Relaxed structures from a DFT study of the Si vacancy at the threading edge (a-type) dislocation in SiC (P63mc)

They can include metastable forms and reference structures, such as a clean host or a free molecule. Learned potentials proposed many of the starting structures, and made any amorphous part.

The defect in the perfect supercell (C240Si239, charge -1, net moment 3 μB), relaxed in r2SCAN:
479
Lattice="15.3883 -15.992 0 15.3883 15.992 0 0 0 10.0766" pbc="T T T"
Si 7.694 -7.996 -0.001
Si 21.544 5.33 -0.001
Si 24.622 5.33 -0.001
C 13.848 -13.326 1.887
C 16.927 -13.316 1.887
C 12.31 -10.661 1.888
C 15.386 -10.657 1.885
C 18.468 -10.657 1.885
C 7.694 -7.997 1.888
C 10.772 -7.996 1.888
C 13.849 -7.994 1.888
C 16.927 -7.995 1.887
C 20.006 -7.994 1.888
C 6.156 -5.332 1.888
C 9.233 -5.331 1.888
C 12.31 -5.33 1.888
C 15.388 -5.33 1.888
C 18.466 -5.33 1.888
C 21.544 -5.33 1.888
C 24.621 -5.331 1.888
C 4.618 -2.669 1.885
C 7.695 -2.666 1.887
C 10.772 -2.665 1.888
C 13.85 -2.665 1.888
C 16.927 -2.665 1.888
C 20.005 -2.665 1.888
C 23.082 -2.665 1.888
C 26.16 -2.666 1.887
C 3.086 -0.005 1.887
C 6.159 0 1.885
C 9.235 0 1.888
C 12.311 0 1.888
C 15.389 0 1.888
C 18.466 0 1.888
C 21.543 0 1.888
C 24.62 0 1.888
C 27.695 0 1.885
C 30.768 -0.005 1.887
C 4.618 2.666 1.887
C 7.695 2.665 1.888
C 10.772 2.665 1.888
C 13.85 2.665 1.888
C 16.927 2.665 1.888
C 20.005 2.665 1.888
C 23.082 2.665 1.888
C 26.16 2.665 1.888
C 6.156 5.331 1.888
C 9.233 5.331 1.888
C 12.311 5.33 1.888
C 15.388 5.33 1.888
C 18.466 5.33 1.888
C 21.544 5.33 1.888
C 24.621 5.33 1.888
C 7.694 7.996 1.888
C 10.771 7.995 1.888
C 13.849 7.995 1.888
C 16.927 7.995 1.888
C 20.005 7.995 1.888
C 12.31 10.66 1.888
C 15.388 10.66 1.888
C 18.466 10.66 1.888
C 13.848 13.323 1.885
C 16.927 13.325 1.887
Si 15.393 -14.218 2.514
Si 13.852 -11.552 2.519
Si 16.927 -11.548 2.517
Si 9.234 -8.885 2.519
Si 12.312 -8.886 2.519
Si 15.388 -8.886 2.519
Si 18.466 -8.886 2.519
Si 21.543 -8.886 2.519
Si 7.694 -6.219 2.519
Si 10.771 -6.219 2.519
Si 13.849 -6.22 2.519
Si 16.927 -6.221 2.518
Si 20.005 -6.22 2.519
Si 23.083 -6.219 2.519
Si 6.153 -3.553 2.519
Si 9.231 -3.553 2.518
Si 12.31 -3.554 2.519
Si 15.388 -3.554 2.518
Si 18.466 -3.554 2.518
Si 21.545 -3.554 2.519
Si 24.623 -3.553 2.519
Si 1.539 -0.883 2.514
Si 4.617 -0.889 2.517
Si 7.692 -0.887 2.519
Si 10.771 -0.888 2.519
Si 13.849 -0.889 2.519
Si 16.927 -0.889 2.519
Si 20.005 -0.889 2.519
Si 23.084 -0.888 2.519
Si 26.162 -0.887 2.519
Si 29.237 -0.889 2.517
Si 3.073 1.774 2.514
Si 6.152 1.776 2.519
Si 9.231 1.777 2.519
Si 12.31 1.777 2.519
Si 15.388 1.777 2.519
Si 18.466 1.777 2.519
Si 21.544 1.777 2.519
Si 24.623 1.777 2.519
Si 27.703 1.776 2.519
Si 4.614 4.44 2.519
Si 7.692 4.441 2.519
Si 10.771 4.442 2.519
Si 13.849 4.442 2.519
Si 16.927 4.442 2.519
Si 20.005 4.442 2.519
Si 23.084 4.442 2.519
Si 26.162 4.441 2.519
Si 9.232 7.107 2.519
Si 12.31 7.108 2.519
Si 15.388 7.108 2.519
Si 18.466 7.108 2.519
Si 21.544 7.108 2.519
Si 10.772 9.773 2.519
Si 13.85 9.774 2.519
Si 16.927 9.775 2.519
Si 20.004 9.774 2.519
Si 12.313 12.439 2.519
Si 15.389 12.442 2.519
Si 18.465 12.442 2.519
C 15.388 -14.215 4.407
C 13.85 -11.549 4.413
C 16.927 -11.542 4.404
C 9.233 -8.885 4.414
C 12.31 -8.884 4.414
C 15.387 -8.882 4.413
C 18.467 -8.882 4.413
C 21.544 -8.884 4.414
C 7.695 -6.22 4.413
C 10.772 -6.219 4.413
C 13.849 -6.217 4.413
C 16.927 -6.218 4.413
C 20.005 -6.217 4.413
C 23.082 -6.219 4.413
C 6.156 -3.556 4.413
C 9.234 -3.554 4.413
C 12.311 -3.553 4.413
C 15.388 -3.553 4.413
C 18.466 -3.553 4.413
C 21.543 -3.553 4.413
C 24.62 -3.554 4.413
C 1.539 -0.889 4.407
C 4.622 -0.892 4.404
C 7.696 -0.889 4.413
C 10.773 -0.888 4.413
C 13.85 -0.888 4.413
C 16.927 -0.888 4.413
C 20.004 -0.888 4.413
C 23.081 -0.888 4.413
C 26.158 -0.888 4.413
C 29.232 -0.892 4.404
C 3.078 1.777 4.407
C 6.155 1.777 4.413
C 9.234 1.777 4.414
C 12.311 1.777 4.413
C 15.388 1.777 4.413
C 18.466 1.777 4.413
C 21.543 1.777 4.413
C 24.621 1.777 4.414
C 27.699 1.777 4.413
C 4.616 4.442 4.413
C 7.694 4.442 4.414
C 10.772 4.442 4.414
C 13.85 4.442 4.414
C 16.927 4.442 4.414
C 20.005 4.442 4.414
C 23.082 4.442 4.414
C 26.16 4.442 4.414
C 9.233 7.107 4.413
C 12.31 7.107 4.414
C 15.388 7.107 4.414
C 18.466 7.107 4.414
C 21.544 7.107 4.414
C 10.771 9.772 4.413
C 13.849 9.772 4.414
C 16.927 9.772 4.414
C 20.005 9.772 4.414
C 12.31 12.436 4.413
C 15.388 12.438 4.413
C 18.466 12.438 4.413
Si 13.856 -13.33 5.04
Si 16.927 -13.338 5.045
Si 12.314 -10.663 5.038
Si 15.392 -10.665 5.041
Si 18.463 -10.665 5.041
Si 7.695 -7.996 5.037
Si 10.773 -7.997 5.037
Si 13.85 -7.996 5.037
Si 16.927 -7.998 5.037
Si 20.004 -7.996 5.037
Si 6.155 -5.33 5.038
Si 9.233 -5.33 5.037
Si 12.311 -5.331 5.037
Si 15.388 -5.331 5.037
Si 18.466 -5.331 5.037
Si 21.544 -5.33 5.037
Si 24.621 -5.33 5.037
Si 4.615 -2.661 5.041
Si 7.692 -2.664 5.037
Si 10.771 -2.665 5.037
Si 13.849 -2.666 5.037
Si 16.927 -2.666 5.037
Si 20.005 -2.666 5.037
Si 23.083 -2.665 5.037
Si 26.162 -2.664 5.037
Si 0.01 0.006 5.045
Si 3.067 0.006 5.046
Si 6.15 -0.001 5.041
Si 9.232 -0.001 5.037
Si 12.31 0 5.037
Si 15.388 0 5.037
Si 18.466 0 5.037
Si 21.544 0 5.037
Si 24.623 0 5.038
Si 27.704 -0.001 5.041
Si 4.61 2.662 5.04
Si 7.69 2.664 5.038
Si 10.77 2.665 5.037
Si 13.849 2.665 5.037
Si 16.927 2.665 5.037
Si 20.005 2.665 5.037
Si 23.084 2.665 5.037
Si 26.164 2.664 5.038
Si 6.152 5.329 5.038
Si 9.231 5.33 5.037
Si 12.31 5.331 5.037
Si 15.388 5.331 5.037
Si 18.466 5.331 5.037
Si 21.544 5.331 5.037
Si 24.623 5.33 5.037
Si 7.693 7.995 5.037
Si 10.771 7.996 5.037
Si 13.849 7.997 5.037
Si 16.927 7.998 5.037
Si 20.005 7.997 5.037
Si 12.31 10.662 5.038
Si 15.389 10.665 5.038
Si 18.466 10.665 5.038
Si 13.851 13.331 5.041
Si 16.927 13.334 5.04
C 13.844 -13.323 6.926
C 16.927 -13.173 6.874
C 12.307 -10.659 6.926
C 15.379 -10.651 6.928
C 18.476 -10.651 6.928
C 7.695 -7.998 6.926
C 10.771 -7.995 6.926
C 13.846 -7.991 6.926
C 16.927 -7.995 6.926
C 20.008 -7.99 6.926
C 6.158 -5.336 6.926
C 9.233 -5.331 6.926
C 12.31 -5.328 6.926
C 15.388 -5.329 6.926
C 18.466 -5.329 6.926
C 21.545 -5.328 6.926
C 24.621 -5.331 6.926
C 4.62 -2.679 6.928
C 7.695 -2.666 6.926
C 10.772 -2.665 6.926
C 13.85 -2.665 6.926
C 16.927 -2.665 6.926
C 20.005 -2.665 6.926
C 23.082 -2.665 6.926
C 26.16 -2.666 6.926
C 3.21 -0.076 6.874
C 30.644 -0.077 6.874
C 6.168 0.004 6.928
C 9.239 0 6.926
C 12.313 0 6.926
C 15.389 0 6.926
C 18.465 0 6.926
C 21.541 0 6.926
C 24.615 0 6.926
C 27.686 0.004 6.928
C 4.622 2.669 6.926
C 7.697 2.667 6.926
C 10.773 2.665 6.926
C 13.85 2.665 6.926
C 16.927 2.665 6.926
C 20.004 2.665 6.926
C 23.081 2.665 6.926
C 26.157 2.667 6.926
C 6.158 5.333 6.926
C 9.234 5.331 6.926
C 12.311 5.33 6.926
C 15.388 5.33 6.926
C 18.466 5.33 6.926
C 21.543 5.33 6.926
C 24.62 5.331 6.926
C 7.695 7.997 6.926
C 10.771 7.994 6.926
C 13.849 7.994 6.926
C 16.927 7.994 6.926
C 20.005 7.994 6.926
C 12.308 10.656 6.926
C 15.388 10.657 6.926
C 18.466 10.657 6.926
C 13.846 13.313 6.928
C 16.927 13.32 6.926
Si 15.39 -12.453 7.561
Si 18.464 -12.453 7.561
Si 12.313 -12.439 7.556
Si 10.772 -9.773 7.557
Si 13.848 -9.77 7.557
Si 16.927 -9.779 7.555
Si 20.006 -9.77 7.557
Si 9.233 -7.107 7.557
Si 12.31 -7.106 7.557
Si 15.388 -7.109 7.556
Si 18.466 -7.109 7.556
Si 21.544 -7.106 7.557
Si 4.618 -4.445 7.557
Si 7.693 -4.441 7.556
Si 10.771 -4.441 7.557
Si 13.849 -4.443 7.557
Si 16.927 -4.443 7.557
Si 20.005 -4.442 7.557
Si 23.083 -4.441 7.557
Si 26.162 -4.441 7.556
Si 3.066 -1.768 7.56
Si 6.149 -1.774 7.555
Si 9.231 -1.776 7.556
Si 12.31 -1.777 7.557
Si 15.388 -1.777 7.557
Si 18.466 -1.777 7.557
Si 21.544 -1.777 7.557
Si 24.623 -1.776 7.556
Si 27.705 -1.774 7.555
Si 4.602 0.894 7.56
Si 7.696 0.889 7.557
Si 10.773 0.888 7.557
Si 13.85 0.888 7.557
Si 16.927 0.888 7.557
Si 20.004 0.888 7.557
Si 23.081 0.888 7.557
Si 26.158 0.889 7.557
Si 29.252 0.894 7.56
Si 6.153 3.553 7.556
Si 9.232 3.553 7.557
Si 12.31 3.554 7.557
Si 15.388 3.554 7.557
Si 18.466 3.554 7.557
Si 21.544 3.553 7.557
Si 24.622 3.553 7.557
Si 7.694 6.219 7.557
Si 10.771 6.218 7.557
Si 13.849 6.219 7.557
Si 16.927 6.219 7.557
Si 20.005 6.219 7.557
Si 23.083 6.218 7.557
Si 9.233 8.885 7.557
Si 12.31 8.883 7.557
Si 15.388 8.885 7.557
Si 18.466 8.885 7.557
Si 21.545 8.883 7.557
Si 13.848 11.547 7.557
Si 16.927 11.552 7.556
Si 15.4 14.224 7.56
C 12.309 -12.437 9.452
C 15.383 -12.433 9.452
C 18.471 -12.433 9.452
C 10.77 -9.772 9.452
C 13.846 -9.769 9.451
C 16.927 -9.772 9.451
C 20.008 -9.769 9.451
C 9.232 -7.107 9.452
C 12.309 -7.106 9.452
C 15.388 -7.107 9.451
C 18.466 -7.107 9.451
C 21.545 -7.106 9.452
C 4.618 -4.447 9.451
C 7.694 -4.443 9.452
C 10.771 -4.442 9.452
C 13.849 -4.442 9.452
C 16.927 -4.442 9.452
C 20.005 -4.442 9.452
C 23.083 -4.441 9.452
C 26.16 -4.443 9.452
C 3.079 -1.784 9.452
C 6.155 -1.777 9.451
C 9.233 -1.777 9.451
C 12.311 -1.777 9.452
C 15.388 -1.777 9.452
C 18.466 -1.777 9.452
C 21.543 -1.777 9.452
C 24.621 -1.777 9.452
C 27.699 -1.777 9.451
C 4.623 0.891 9.452
C 7.699 0.89 9.451
C 10.774 0.889 9.452
C 13.85 0.888 9.452
C 16.927 0.888 9.452
C 20.004 0.888 9.452
C 23.08 0.888 9.452
C 26.156 0.889 9.451
C 29.231 0.891 9.452
C 6.157 3.555 9.452
C 9.235 3.554 9.452
C 12.311 3.553 9.452
C 15.389 3.553 9.452
C 18.466 3.553 9.452
C 21.543 3.553 9.452
C 24.62 3.554 9.452
C 7.696 6.22 9.452
C 10.772 6.219 9.452
C 13.85 6.218 9.452
C 16.927 6.218 9.452
C 20.005 6.218 9.452
C 23.082 6.218 9.452
C 9.234 8.885 9.452
C 12.31 8.882 9.452
C 15.388 8.882 9.452
C 18.466 8.882 9.452
C 21.544 8.882 9.452
C 13.848 11.545 9.452
C 16.927 11.547 9.452
C 15.387 14.208 9.452
C 1.539 0.889 9.6
Si 13.853 -13.328 10.075
Si 16.927 -13.33 10.054
Si 12.311 -10.662 10.075
Si 15.387 -10.664 10.073
Si 18.467 -10.664 10.073
Si 10.771 -7.996 10.075
Si 13.849 -7.997 10.075
Si 16.927 -7.999 10.074
Si 20.006 -7.997 10.075
Si 6.154 -5.331 10.075
Si 9.231 -5.33 10.075
Si 12.309 -5.331 10.075
Si 15.388 -5.332 10.075
Si 18.466 -5.332 10.075
Si 21.545 -5.331 10.075
Si 24.623 -5.33 10.075
Si 4.613 -2.665 10.073
Si 7.691 -2.664 10.074
Si 10.77 -2.665 10.075
Si 13.849 -2.666 10.075
Si 16.927 -2.666 10.075
Si 20.006 -2.666 10.075
Si 23.084 -2.665 10.075
Si 26.164 -2.664 10.075
Si 0.003 0.002 10.054
Si 3.075 0.002 10.054
Si 6.153 0.003 10.073
Si 9.232 0.001 10.075
Si 12.31 0 10.075
Si 15.388 0 10.075
Si 18.466 0 10.075
Si 21.544 0 10.075
Si 24.622 0.001 10.075
Si 27.701 0.002 10.073
Si 4.613 2.664 10.075
Si 7.692 2.665 10.075
Si 10.771 2.665 10.075
Si 13.849 2.665 10.075
Si 16.927 2.665 10.075
Si 20.005 2.665 10.075
Si 23.083 2.665 10.075
Si 26.162 2.665 10.075
Si 6.154 5.33 10.075
Si 9.232 5.33 10.075
Si 12.31 5.331 10.075
Si 15.388 5.331 10.075
Si 18.466 5.331 10.075
Si 7.695 7.996 10.075
Si 10.772 7.996 10.075
Si 13.85 7.996 10.075
Si 16.927 7.996 10.075
Si 20.004 7.996 10.075
Si 12.312 10.661 10.075
Si 15.389 10.663 10.075
Si 18.465 10.663 10.075
Si 13.853 13.327 10.073
Si 16.927 13.331 10.075

The defect in the perfect supercell (C240Si239, charge -1, net moment 3 μB), relaxed in r2SCAN:
479
Lattice="15.3883 -15.992 0 15.3883 15.992 0 0 0 10.0766" pbc="T T T"
Si 13.861 -13.333 0.002
Si 16.915 -13.334 0.002
Si 3.066 -0.007 0.002
Si 27.711 -0.007 0.002
Si 13.849 13.34 0.002
Si 16.927 13.339 0.002
C 13.849 -13.321 1.888
C 16.927 -13.321 1.888
C 12.31 -10.657 1.888
C 15.388 -10.657 1.886
C 18.466 -10.657 1.888
C 7.695 -7.997 1.888
C 10.772 -7.994 1.888
C 13.849 -7.994 1.887
C 16.927 -7.994 1.888
C 20.005 -7.994 1.888
C 6.157 -5.332 1.887
C 9.234 -5.33 1.888
C 12.311 -5.329 1.888
C 15.388 -5.329 1.888
C 18.465 -5.329 1.888
C 21.542 -5.331 1.888
C 24.619 -5.332 1.888
C 4.62 -2.668 1.886
C 7.696 -2.666 1.887
C 10.773 -2.665 1.888
C 13.85 -2.664 1.888
C 16.927 -2.664 1.888
C 20.003 -2.665 1.888
C 23.08 -2.666 1.888
C 26.156 -2.668 1.886
C 3.083 -0.003 1.888
C 6.159 -0.002 1.888
C 9.235 0 1.888
C 12.311 0 1.888
C 15.388 0.001 1.888
C 18.465 0 1.888
C 21.542 0 1.888
C 24.617 -0.002 1.888
C 27.693 -0.003 1.888
C 4.615 2.664 1.887
C 7.694 2.664 1.888
C 10.772 2.665 1.888
C 13.849 2.666 1.888
C 16.927 2.666 1.888
C 20.005 2.665 1.888
C 23.083 2.664 1.888
C 26.161 2.664 1.887
C 6.154 5.33 1.888
C 9.232 5.33 1.888
C 12.31 5.33 1.888
C 15.388 5.331 1.888
C 18.466 5.33 1.888
C 21.545 5.329 1.888
C 24.622 5.33 1.887
C 7.693 7.995 1.888
C 10.77 7.994 1.888
C 13.849 7.996 1.887
C 16.928 7.996 1.887
C 20.007 7.994 1.888
C 12.307 10.658 1.888
C 15.388 10.662 1.887
C 18.469 10.658 1.888
C 13.844 13.322 1.888
C 16.932 13.322 1.888
C 0 -0.001 2.04
Si 15.388 -14.22 2.503
Si 13.85 -11.551 2.517
Si 16.926 -11.551 2.517
Si 9.234 -8.886 2.518
Si 12.311 -8.885 2.519
Si 15.388 -8.885 2.518
Si 18.465 -8.885 2.519
Si 21.542 -8.886 2.518
Si 7.694 -6.22 2.518
Si 10.772 -6.219 2.519
Si 13.85 -6.219 2.518
Si 16.927 -6.219 2.518
Si 20.005 -6.219 2.519
Si 23.082 -6.22 2.518
Si 6.155 -3.554 2.518
Si 9.233 -3.554 2.518
Si 12.31 -3.554 2.518
Si 15.388 -3.553 2.518
Si 18.466 -3.554 2.518
Si 21.544 -3.554 2.518
Si 24.622 -3.554 2.518
Si 1.535 -0.887 2.503
Si 4.615 -0.889 2.517
Si 7.694 -0.889 2.519
Si 10.771 -0.888 2.519
Si 13.849 -0.888 2.518
Si 16.927 -0.888 2.518
Si 20.005 -0.888 2.519
Si 23.083 -0.889 2.519
Si 26.161 -0.889 2.517
Si 29.241 -0.887 2.503
Si 3.071 1.773 2.515
Si 6.151 1.775 2.518
Si 9.231 1.777 2.518
Si 12.31 1.777 2.518
Si 15.388 1.778 2.518
Si 18.466 1.777 2.518
Si 21.545 1.777 2.518
Si 24.625 1.775 2.518
Si 27.705 1.773 2.515
Si 4.613 4.439 2.518
Si 7.692 4.441 2.518
Si 10.771 4.442 2.518
Si 13.849 4.443 2.518
Si 16.927 4.443 2.518
Si 20.006 4.442 2.518
Si 23.085 4.441 2.518
Si 26.163 4.439 2.518
Si 9.232 7.107 2.518
Si 12.31 7.109 2.518
Si 15.388 7.11 2.518
Si 18.466 7.109 2.518
Si 21.545 7.107 2.518
Si 10.771 9.773 2.519
Si 13.85 9.776 2.518
Si 16.927 9.776 2.518
Si 20.005 9.773 2.519
Si 12.311 12.439 2.517
Si 15.388 12.445 2.515
Si 18.465 12.439 2.517
C 15.388 -14.205 4.415
C 13.849 -11.545 4.41
C 16.927 -11.545 4.41
C 9.234 -8.885 4.413
C 12.311 -8.882 4.413
C 15.388 -8.882 4.413
C 18.466 -8.882 4.413
C 21.542 -8.885 4.413
C 7.696 -6.22 4.413
C 10.773 -6.218 4.413
C 13.85 -6.217 4.413
C 16.927 -6.217 4.413
C 20.004 -6.218 4.413
C 23.08 -6.22 4.413
C 6.158 -3.556 4.413
C 9.235 -3.554 4.413
C 12.311 -3.553 4.413
C 15.388 -3.553 4.413
C 18.465 -3.553 4.413
C 21.542 -3.554 4.413
C 24.618 -3.556 4.413
C 1.548 -0.895 4.415
C 4.622 -0.891 4.41
C 7.696 -0.889 4.413
C 10.773 -0.888 4.413
C 13.85 -0.888 4.413
C 16.927 -0.888 4.413
C 20.003 -0.888 4.413
C 23.08 -0.889 4.413
C 26.155 -0.891 4.41
C 29.228 -0.895 4.415
C 3.076 1.776 4.411
C 6.154 1.776 4.413
C 9.233 1.777 4.413
C 12.311 1.777 4.413
C 15.388 1.777 4.413
C 18.466 1.777 4.413
C 21.544 1.777 4.413
C 24.622 1.776 4.413
C 27.7 1.776 4.411
C 4.615 4.442 4.413
C 7.693 4.441 4.413
C 10.771 4.442 4.413
C 13.849 4.442 4.413
C 16.927 4.442 4.413
C 20.005 4.442 4.413
C 23.083 4.441 4.413
C 26.161 4.441 4.413
C 9.231 7.106 4.413
C 12.31 7.107 4.413
C 15.388 7.108 4.413
C 18.466 7.107 4.413
C 21.545 7.106 4.413
C 10.77 9.771 4.413
C 13.849 9.773 4.413
C 16.927 9.773 4.413
C 20.007 9.771 4.413
C 12.306 12.434 4.41
C 15.388 12.439 4.411
C 18.47 12.434 4.41
Si 13.854 -13.326 5.036
Si 16.923 -13.326 5.036
Si 12.313 -10.662 5.037
Si 15.388 -10.662 5.037
Si 18.463 -10.662 5.037
Si 7.696 -7.997 5.037
Si 10.773 -7.996 5.037
Si 13.85 -7.996 5.037
Si 16.927 -7.996 5.037
Si 20.003 -7.996 5.037
Si 6.156 -5.331 5.037
Si 9.233 -5.331 5.037
Si 12.311 -5.331 5.037
Si 15.388 -5.331 5.037
Si 18.465 -5.331 5.037
Si 21.543 -5.331 5.037
Si 24.62 -5.331 5.037
Si 4.616 -2.666 5.037
Si 7.694 -2.666 5.037
Si 10.772 -2.665 5.037
Si 13.849 -2.665 5.037
Si 16.927 -2.665 5.037
Si 20.005 -2.665 5.037
Si 23.082 -2.666 5.037
Si 26.16 -2.666 5.037
Si 0 0 5.023
Si 3.077 -0.005 5.036
Si 6.153 -0.002 5.037
Si 9.232 0 5.037
Si 12.31 0 5.037
Si 15.388 0.001 5.037
Si 18.466 0 5.037
Si 21.544 -0.001 5.037
Si 24.623 -0.002 5.037
Si 27.7 -0.005 5.036
Si 4.61 2.662 5.038
Si 7.691 2.664 5.037
Si 10.77 2.665 5.037
Si 13.849 2.666 5.037
Si 16.927 2.666 5.037
Si 20.006 2.665 5.037
Si 23.086 2.664 5.037
Si 26.166 2.662 5.038
Si 6.152 5.328 5.037
Si 9.23 5.33 5.037
Si 12.31 5.332 5.037
Si 15.388 5.333 5.037
Si 18.467 5.332 5.037
Si 21.546 5.33 5.037
Si 24.625 5.328 5.037
Si 7.692 7.995 5.037
Si 10.77 7.996 5.037
Si 13.849 7.999 5.037
Si 16.927 7.999 5.037
Si 20.006 7.996 5.037
Si 12.31 10.663 5.037
Si 15.388 10.667 5.038
Si 18.467 10.663 5.037
Si 13.846 13.329 5.036
Si 16.93 13.329 5.036
C 13.851 -13.323 6.917
C 16.925 -13.323 6.917
C 12.311 -10.66 6.926
C 15.388 -10.659 6.925
C 18.466 -10.661 6.926
C 7.695 -7.997 6.926
C 10.772 -7.995 6.926
C 13.849 -7.994 6.926
C 16.927 -7.994 6.926
C 20.004 -7.995 6.926
C 6.157 -5.332 6.926
C 9.234 -5.331 6.926
C 12.311 -5.33 6.926
C 15.388 -5.329 6.926
C 18.465 -5.33 6.926
C 21.543 -5.331 6.926
C 24.619 -5.332 6.926
C 4.619 -2.667 6.925
C 7.696 -2.666 6.926
C 10.773 -2.665 6.926
C 13.85 -2.664 6.926
C 16.927 -2.664 6.926
C 20.004 -2.665 6.926
C 23.081 -2.666 6.926
C 26.157 -2.667 6.925
C 0 -0.001 6.923
C 3.08 -0.004 6.917
C 6.156 -0.001 6.926
C 9.234 0 6.926
C 12.311 0 6.926
C 15.388 0.001 6.926
C 18.465 0 6.926
C 21.542 0 6.926
C 24.62 -0.001 6.926
C 27.696 -0.004 6.917
C 4.614 2.664 6.927
C 7.693 2.665 6.926
C 10.772 2.665 6.926
C 13.849 2.666 6.926
C 16.927 2.666 6.926
C 20.005 2.665 6.926
C 23.083 2.665 6.926
C 26.162 2.664 6.927
C 6.154 5.33 6.926
C 9.232 5.33 6.926
C 12.31 5.33 6.926
C 15.388 5.331 6.926
C 18.466 5.33 6.926
C 21.544 5.33 6.926
C 24.622 5.33 6.926
C 7.693 7.995 6.926
C 10.771 7.995 6.926
C 13.849 7.996 6.926
C 16.927 7.996 6.926
C 20.006 7.995 6.926
C 12.31 10.66 6.926
C 15.388 10.663 6.927
C 18.467 10.66 6.926
C 13.845 13.325 6.917
C 16.932 13.325 6.917
Si 12.318 -12.443 7.561
Si 15.388 -12.443 7.555
Si 18.459 -12.443 7.561
Si 10.774 -9.774 7.557
Si 13.85 -9.774 7.557
Si 16.926 -9.774 7.557
Si 20.002 -9.774 7.557
Si 9.234 -7.108 7.557
Si 12.311 -7.108 7.557
Si 15.388 -7.108 7.557
Si 18.465 -7.108 7.557
Si 21.543 -7.108 7.557
Si 4.616 -4.442 7.557
Si 7.694 -4.442 7.557
Si 10.772 -4.442 7.557
Si 13.849 -4.442 7.557
Si 16.927 -4.442 7.557
Si 20.005 -4.442 7.557
Si 23.082 -4.442 7.557
Si 26.16 -4.442 7.557
Si 3.073 -1.775 7.555
Si 6.154 -1.777 7.557
Si 9.232 -1.777 7.557
Si 12.31 -1.777 7.557
Si 15.388 -1.776 7.557
Si 18.466 -1.777 7.557
Si 21.544 -1.777 7.557
Si 24.623 -1.777 7.557
Si 27.703 -1.775 7.555
Si 1.533 0.885 7.564
Si 4.609 0.884 7.561
Si 7.692 0.887 7.557
Si 10.771 0.888 7.557
Si 13.849 0.889 7.557
Si 16.927 0.889 7.557
Si 20.006 0.888 7.557
Si 23.085 0.887 7.557
Si 26.168 0.884 7.561
Si 29.244 0.885 7.564
Si 6.15 3.551 7.558
Si 9.23 3.553 7.557
Si 12.31 3.554 7.557
Si 15.388 3.555 7.557
Si 18.467 3.554 7.557
Si 21.546 3.553 7.557
Si 24.626 3.551 7.558
Si 7.692 6.218 7.557
Si 10.77 6.219 7.557
Si 13.849 6.221 7.557
Si 16.927 6.221 7.557
Si 20.006 6.219 7.557
Si 23.085 6.218 7.557
Si 9.232 8.884 7.557
Si 12.31 8.886 7.557
Si 15.388 8.889 7.557
Si 18.467 8.886 7.557
Si 21.544 8.884 7.557
Si 13.849 11.557 7.561
Si 16.927 11.557 7.561
Si 15.388 14.221 7.564
C 15.388 -12.429 9.449
C 3.085 -1.782 9.449
C 27.691 -1.782 9.449
C 1.68 0.97 9.394
C 29.096 0.97 9.394
C 15.388 14.051 9.394
C 12.308 -12.424 9.454
C 18.468 -12.424 9.454
C 10.769 -9.768 9.451
C 13.849 -9.768 9.451
C 16.927 -9.768 9.451
C 20.007 -9.768 9.451
C 9.233 -7.106 9.451
C 12.31 -7.105 9.451
C 15.388 -7.104 9.451
C 18.466 -7.105 9.451
C 21.544 -7.106 9.451
C 4.621 -4.446 9.451
C 7.696 -4.443 9.451
C 10.773 -4.441 9.451
C 13.85 -4.441 9.451
C 16.927 -4.441 9.451
C 20.004 -4.441 9.451
C 23.08 -4.443 9.451
C 26.156 -4.446 9.451
C 6.16 -1.779 9.451
C 9.235 -1.777 9.451
C 12.311 -1.776 9.452
C 15.388 -1.776 9.452
C 18.465 -1.776 9.452
C 21.541 -1.777 9.451
C 24.616 -1.779 9.451
C 4.63 0.883 9.454
C 7.7 0.888 9.451
C 10.774 0.888 9.451
C 13.85 0.889 9.451
C 16.926 0.889 9.451
C 20.002 0.888 9.451
C 23.076 0.888 9.451
C 26.147 0.883 9.454
C 6.155 3.553 9.452
C 9.233 3.553 9.452
C 12.311 3.553 9.451
C 15.388 3.554 9.451
C 18.466 3.553 9.451
C 21.544 3.553 9.452
C 24.622 3.553 9.452
C 7.694 6.218 9.452
C 10.77 6.217 9.451
C 13.849 6.218 9.451
C 16.927 6.218 9.451
C 20.006 6.217 9.451
C 23.083 6.218 9.452
C 9.231 8.882 9.451
C 12.307 8.879 9.451
C 15.388 8.884 9.452
C 18.469 8.879 9.451
C 21.545 8.882 9.451
C 13.838 11.54 9.454
C 16.938 11.54 9.454
Si 12.31 -10.658 10.075
Si 15.388 -10.662 10.073
Si 18.467 -10.658 10.075
Si 7.695 -7.997 10.075
Si 10.771 -7.995 10.075
Si 13.849 -7.996 10.075
Si 16.927 -7.996 10.075
Si 20.005 -7.995 10.075
Si 6.156 -5.331 10.075
Si 9.233 -5.33 10.075
Si 12.31 -5.33 10.075
Si 15.388 -5.33 10.075
Si 18.466 -5.33 10.075
Si 21.544 -5.33 10.075
Si 24.621 -5.331 10.075
Si 4.616 -2.666 10.073
Si 7.694 -2.665 10.075
Si 10.772 -2.665 10.075
Si 13.849 -2.665 10.075
Si 16.927 -2.665 10.075
Si 20.005 -2.665 10.075
Si 23.082 -2.665 10.075
Si 26.16 -2.666 10.073
Si 6.158 -0.001 10.075
Si 9.234 0 10.075
Si 12.311 0.001 10.075
Si 15.388 0.001 10.075
Si 18.465 0.001 10.075
Si 21.542 0 10.075
Si 24.618 -0.001 10.075
Si 4.609 2.661 10.073
Si 7.692 2.664 10.075
Si 10.771 2.665 10.075
Si 13.849 2.666 10.075
Si 16.927 2.666 10.075
Si 20.006 2.665 10.075
Si 23.085 2.664 10.075
Si 26.167 2.661 10.073
Si 6.153 5.329 10.075
Si 9.231 5.329 10.075
Si 12.31 5.331 10.075
Si 15.388 5.332 10.075
Si 18.466 5.331 10.075
Si 21.545 5.329 10.075
Si 24.623 5.329 10.075
Si 7.693 7.995 10.075
Si 10.771 7.994 10.075
Si 13.85 7.998 10.075
Si 16.927 7.998 10.075
Si 20.006 7.994 10.075
Si 12.308 10.658 10.075
Si 15.388 10.669 10.073
Si 18.469 10.658 10.075
